Relaxed surfaces of ZrO2 (P42/nmc)

Miller indices refer to the conventional cell with roughly a = 3.6 Å, c = 5.2 Å. A slab's termination, or an adsorbate's site, needn't be the most stable one. Unless it was free, the lattice is the bulk crystal's, which may come from another functional.

A (101) slab (12 O and 6 Zr atoms), relaxed in r2SCAN:
18
Lattice="3.6014 0 0 0 6.3486 0 0 0 22.7304" pbc="T T F"
O 2.701 0.52 7.586
O 0.9 4.065 7.772
Zr 2.701 4.982 8.389
Zr 0.9 1.68 8.529
O 2.701 2.609 9.066
O 0.9 6.173 9.349
O 2.701 4.77 10.495
O 0.9 1.956 10.727
Zr 2.701 2.873 11.302
Zr 0.9 5.958 11.428
O 2.701 0.526 12.004
O 0.9 4.061 12.235
O 2.701 2.658 13.381
O 0.9 6.222 13.665
Zr 2.701 0.803 14.201
Zr 0.9 3.849 14.342
O 2.701 4.765 14.959
O 0.9 1.963 15.145

A (101) slab with F added as an adsorbate (1 F, 24 O and 12 Zr atoms, net moment 1 μB), relaxed in r2SCAN with the first 20 atoms held:
37
Lattice="-7.2029 0 0 -3.6014 -6.3486 0 0 0 22.7304" pbc="T T F"
O -8.103 -5.829 6.336
O -4.502 -5.829 6.336
O -6.303 -2.283 6.522
O -2.701 -2.283 6.522
Zr -4.502 -1.367 7.139
Zr -0.9 -1.367 7.139
Zr -6.303 -4.669 7.279
Zr -2.701 -4.669 7.279
O -8.103 -3.74 7.816
O -4.502 -3.74 7.816
O -6.303 -0.176 8.099
O -2.701 -0.176 8.099
O -4.502 -1.579 9.245
O -0.9 -1.579 9.245
O -6.303 -4.393 9.477
O -2.701 -4.393 9.477
Zr -8.103 -3.476 10.052
Zr -4.502 -3.476 10.052
Zr -6.303 -0.391 10.178
Zr -2.701 -0.391 10.178
O -8.136 -5.835 10.693
O -4.482 -5.829 10.754
O -6.323 -2.282 10.93
O -2.649 -2.299 11.037
O -4.589 -3.685 12.11
O -7.904 -3.749 12.235
O -6.323 -6.321 12.418
O -6.332 -0.25 12.436
Zr -4.496 -5.589 12.941
Zr -6.366 -2.388 12.997
Zr -8.203 -5.656 13.106
Zr -2.736 -2.51 13.109
O -4.482 -1.554 13.598
O -0.961 -1.538 13.691
O -2.761 -4.416 13.762
O -5.682 -4.124 14.101
F -7.6 -5.437 14.931

A (101) slab (24 O and 12 Zr atoms), relaxed in r2SCAN with the first 20 atoms held:
36
Lattice="-7.2029 0 0 -3.6014 -6.3486 0 0 0 22.7304" pbc="T T F"
O -8.103 -5.829 6.336
O -4.502 -5.829 6.336
O -6.303 -2.283 6.522
O -2.701 -2.283 6.522
Zr -4.502 -1.367 7.139
Zr -0.9 -1.367 7.139
Zr -6.303 -4.669 7.279
Zr -2.701 -4.669 7.279
O -8.103 -3.74 7.816
O -4.502 -3.74 7.816
O -6.303 -0.176 8.099
O -2.701 -0.176 8.099
O -4.502 -1.579 9.245
O -0.9 -1.579 9.245
O -6.303 -4.393 9.477
O -2.701 -4.393 9.477
Zr -8.103 -3.476 10.052
Zr -4.502 -3.476 10.052
Zr -6.303 -0.391 10.178
Zr -2.701 -0.391 10.178
O -8.105 -5.824 10.754
O -4.503 -5.821 10.753
O -6.301 -2.287 10.986
O -2.698 -2.287 10.986
O -8.098 -3.693 12.132
O -4.496 -3.688 12.131
O -6.305 -0.124 12.413
O -2.702 -0.124 12.413
Zr -8.112 -5.552 12.948
Zr -4.51 -5.545 12.951
Zr -6.301 -2.501 13.092
Zr -2.698 -2.503 13.091
O -4.5 -1.577 13.705
O -0.899 -1.581 13.707
O -6.288 -4.384 13.897
O -2.694 -4.385 13.897

A (101) slab (24 O and 12 Zr atoms), relaxed in HSE06+D4 with the first 20 atoms held:
36
Lattice="-7.2029 0 0 -3.6014 -6.3486 0 0 0 22.7304" pbc="T T F"
O -8.103 -5.829 6.336
O -4.502 -5.829 6.336
O -6.303 -2.283 6.522
O -2.701 -2.283 6.522
Zr -4.502 -1.367 7.139
Zr -0.9 -1.367 7.139
Zr -6.303 -4.669 7.279
Zr -2.701 -4.669 7.279
O -8.103 -3.74 7.816
O -4.502 -3.74 7.816
O -6.303 -0.176 8.099
O -2.701 -0.176 8.099
O -4.502 -1.579 9.245
O -0.9 -1.579 9.245
O -6.303 -4.393 9.477
O -2.701 -4.393 9.477
Zr -8.103 -3.476 10.052
Zr -4.502 -3.476 10.052
Zr -6.303 -0.391 10.178
Zr -2.701 -0.391 10.178
O -8.103 -5.825 10.742
O -4.502 -5.825 10.742
O -6.303 -2.289 10.967
O -2.701 -2.289 10.967
O -8.103 -3.693 12.104
O -4.502 -3.693 12.104
O -6.303 -0.122 12.377
O -2.701 -0.122 12.377
Zr -8.103 -5.55 12.901
Zr -4.502 -5.55 12.901
Zr -6.303 -2.508 13.049
Zr -2.701 -2.508 13.049
O -4.502 -1.585 13.645
O -0.9 -1.585 13.645
O -6.303 -4.389 13.834
O -2.701 -4.389 13.834

A (101) slab with F added as an adsorbate (1 F, 24 O and 12 Zr atoms, net moment 1 μB), relaxed in HSE06+D4 with the first 20 atoms held:
37
Lattice="-7.2029 0 0 -3.6014 -6.3486 0 0 0 22.7304" pbc="T T F"
O -8.103 -5.829 6.336
O -4.502 -5.829 6.336
O -6.303 -2.283 6.522
O -2.701 -2.283 6.522
Zr -4.502 -1.367 7.139
Zr -0.9 -1.367 7.139
Zr -6.303 -4.669 7.279
Zr -2.701 -4.669 7.279
O -8.103 -3.74 7.816
O -4.502 -3.74 7.816
O -6.303 -0.176 8.099
O -2.701 -0.176 8.099
O -4.502 -1.579 9.245
O -0.9 -1.579 9.245
O -6.303 -4.393 9.477
O -2.701 -4.393 9.477
Zr -8.103 -3.476 10.052
Zr -4.502 -3.476 10.052
Zr -6.303 -0.391 10.178
Zr -2.701 -0.391 10.178
O -8.142 -5.846 10.694
O -4.479 -5.83 10.74
O -6.324 -2.28 10.905
O -2.648 -2.301 11.019
O -4.612 -3.687 12.08
O -7.881 -3.756 12.201
O -6.318 -6.309 12.38
O -6.341 -0.265 12.409
Zr -4.491 -5.584 12.892
Zr -8.208 -5.669 13.042
Zr -6.361 -2.396 12.952
Zr -2.732 -2.507 13.068
O -4.476 -1.554 13.525
O -0.966 -1.551 13.629
O -2.763 -4.42 13.669
O -5.657 -4.115 14.082
F -7.628 -5.442 14.863
